Relaxed structures: Pm-3m BaSnO3(110) on P-4m2 InGaAs2(112) [zincblende (110)]

2 cells of BaSnO3(110) on 1 of InGaAs2(112), with [1-10] along [1-10]; the film is strained by +0.9% and +0.1% in the plane and −0.2% along its normal. The learned potential PET-MAD placed the film on the substrate, for up to three pairs of terminations. DFT then relaxed up to 6 Å on each side of the interface, with the rest of the substrate held and the rest of the film rigid, and the same atoms of each slab alone.

The interface (22 As, 14 Ba, 11 Ga, 11 In, 42 O and 14 Sn atoms), relaxed in r2SCAN+rVV10:
114
Lattice="5.8388 0 0 0 8.3214 0 0 0 56" pbc="T T F"
As 4.31 1.678 6.634
As 4.081 6.077 6.795
In 5.426 3.92 7.374
Ga 5.42 8.002 7.439
In 2.943 1.801 8.909
Ga 2.927 5.968 8.985
As 1.466 7.96 8.975
As 1.476 3.971 9.144
As 4.37 5.916 11.026
Ga 5.822 3.903 11.139
In 5.821 8.094 11.145
As 4.333 1.921 11.168
As 1.46 3.852 13.115
Ga 2.919 1.857 13.199
In 2.919 6.018 13.199
As 1.46 8.183 13.283
As 4.379 1.804 15.195
In 0 3.969 15.279
Ga 0 8.13 15.279
As 4.379 6.135 15.363
As 1.46 8.077 17.275
In 2.919 1.921 17.359
As 1.46 4.086 17.443
Ga 2.919 6.082 17.359
Ga 0 4.033 19.439
As 4.379 6.028 19.355
In 0 8.194 19.439
As 4.379 2.038 19.523
As 1.46 3.98 21.435
Ga 2.919 1.985 21.519
In 2.919 6.145 21.519
As 1.46 8.311 21.603
As 4.364 1.916 23.527
In 5.834 4.074 23.602
Ga 5.836 8.25 23.592
As 4.388 6.249 23.681
As 1.497 8.172 25.557
In 2.945 2.029 25.74
As 1.486 4.199 25.743
Ga 2.956 6.176 25.707
Ga 5.772 4.179 27.636
In 5.707 8.235 27.562
As 4.195 6.085 27.816
As 4.359 2.154 27.918
O 0.856 4.226 29.333
O 0.95 8.311 29.447
Ba 2.28 2.119 30.582
Ba 2.294 6.272 30.608
Sn 5.364 0.041 30.835
Sn 5.343 4.203 30.805
O 5.208 6.282 30.93
O 5.322 2.121 30.957
O 3.677 0.068 31.961
O 3.698 4.168 31.983
O 0.864 0.011 32.325
O 0.898 4.232 32.259
Sn 2.417 0.039 33.625
O 2.428 2.12 33.631
Sn 2.416 4.199 33.62
O 2.465 6.278 33.632
Ba 5.338 2.123 33.675
Ba 5.339 6.275 33.678
O 0.962 0.038 35.082
O 3.882 0.038 35.082
O 0.962 4.199 35.082
O 3.882 4.199 35.082
Sn 5.342 0.038 36.537
Ba 2.422 2.119 36.537
O 5.342 2.119 36.537
Sn 5.342 4.199 36.537
Ba 2.422 6.279 36.537
O 5.342 6.279 36.537
O 0.962 0.038 37.992
O 3.882 0.038 37.992
O 0.962 4.199 37.992
O 3.882 4.199 37.992
Sn 2.422 0.038 39.447
O 2.422 2.119 39.447
Ba 5.342 2.119 39.447
Sn 2.422 4.199 39.447
O 2.422 6.279 39.447
Ba 5.342 6.279 39.447
O 0.962 0.038 40.902
O 3.882 0.038 40.902
O 0.962 4.199 40.902
O 3.882 4.199 40.902
Sn 5.342 0.038 42.357
Ba 2.422 2.119 42.357
O 5.342 2.119 42.357
Sn 5.342 4.199 42.357
Ba 2.422 6.279 42.357
O 5.342 6.279 42.357
O 0.962 0.038 43.812
O 3.882 0.038 43.812
O 0.962 4.199 43.812
O 3.882 4.199 43.812
Ba 5.314 2.116 45.227
Ba 5.314 6.277 45.227
Sn 2.416 0.037 45.276
O 2.438 2.119 45.282
Sn 2.416 4.198 45.276
O 2.438 6.279 45.282
O 0.813 0.038 46.528
O 0.813 4.199 46.528
O 3.713 0.037 46.923
O 3.713 4.198 46.923
Sn 5.394 0.037 48.097
Sn 5.394 4.198 48.097
O 5.061 2.117 48.172
O 5.061 6.277 48.172
Ba 2.263 2.117 48.334
Ba 2.263 6.278 48.334
O 1.049 0.036 49.346
O 1.049 4.197 49.346

The strained slab of Pm-3m BaSnO3(110) alone (14 Ba, 42 O and 14 Sn atoms), relaxed in r2SCAN+rVV10:
70
Lattice="5.8388 0 0 0 8.3214 0 0 0 33.6" pbc="T T F"
O 1.076 0.028 6.905
O 1.076 4.189 6.905
Ba 2.31 2.108 7.898
Ba 2.31 6.269 7.899
O 5.119 2.108 8.091
O 5.118 6.269 8.092
Sn 5.433 0.028 8.153
Sn 5.433 4.189 8.153
O 3.76 0.028 9.338
O 3.76 4.188 9.338
O 0.853 0.028 9.722
O 0.853 4.189 9.722
Sn 2.452 0.028 10.968
O 2.471 2.108 10.975
Ba 5.349 2.108 11.013
Sn 2.452 4.189 10.968
O 2.472 6.269 10.974
Ba 5.349 6.269 11.013
O 0.995 0.028 12.435
O 3.915 0.028 12.435
O 0.995 4.189 12.435
O 3.915 4.189 12.435
Sn 5.375 0.028 13.89
Ba 2.455 2.108 13.89
O 5.375 2.108 13.89
Sn 5.375 4.189 13.89
Ba 2.455 6.269 13.89
O 5.375 6.269 13.89
O 0.995 0.028 15.345
O 3.915 0.028 15.345
O 0.995 4.189 15.345
O 3.915 4.189 15.345
Sn 2.455 0.028 16.8
O 2.455 2.108 16.8
Ba 5.375 2.108 16.8
Sn 2.455 4.189 16.8
O 2.455 6.269 16.8
Ba 5.375 6.269 16.8
O 0.995 0.028 18.256
O 3.915 0.028 18.256
O 0.995 4.189 18.256
O 3.915 4.189 18.256
Sn 5.375 0.028 19.71
Ba 2.455 2.108 19.71
O 5.375 2.108 19.71
Sn 5.375 4.189 19.71
Ba 2.455 6.269 19.71
O 5.375 6.269 19.71
O 0.995 0.028 21.166
O 3.915 0.028 21.166
O 0.995 4.189 21.166
O 3.915 4.189 21.166
Sn 2.448 0.027 22.63
O 2.471 2.108 22.636
Ba 5.347 2.106 22.581
Sn 2.448 4.188 22.63
O 2.471 6.269 22.636
Ba 5.347 6.266 22.581
O 0.846 0.028 23.881
O 0.846 4.188 23.881
O 3.746 0.027 24.276
O 3.746 4.187 24.276
Sn 5.427 0.027 25.451
O 5.094 2.107 25.526
Sn 5.427 4.188 25.451
O 5.094 6.267 25.526
Ba 2.296 2.107 25.687
Ba 2.296 6.268 25.687
O 1.082 0.026 26.7
O 1.082 4.187 26.7
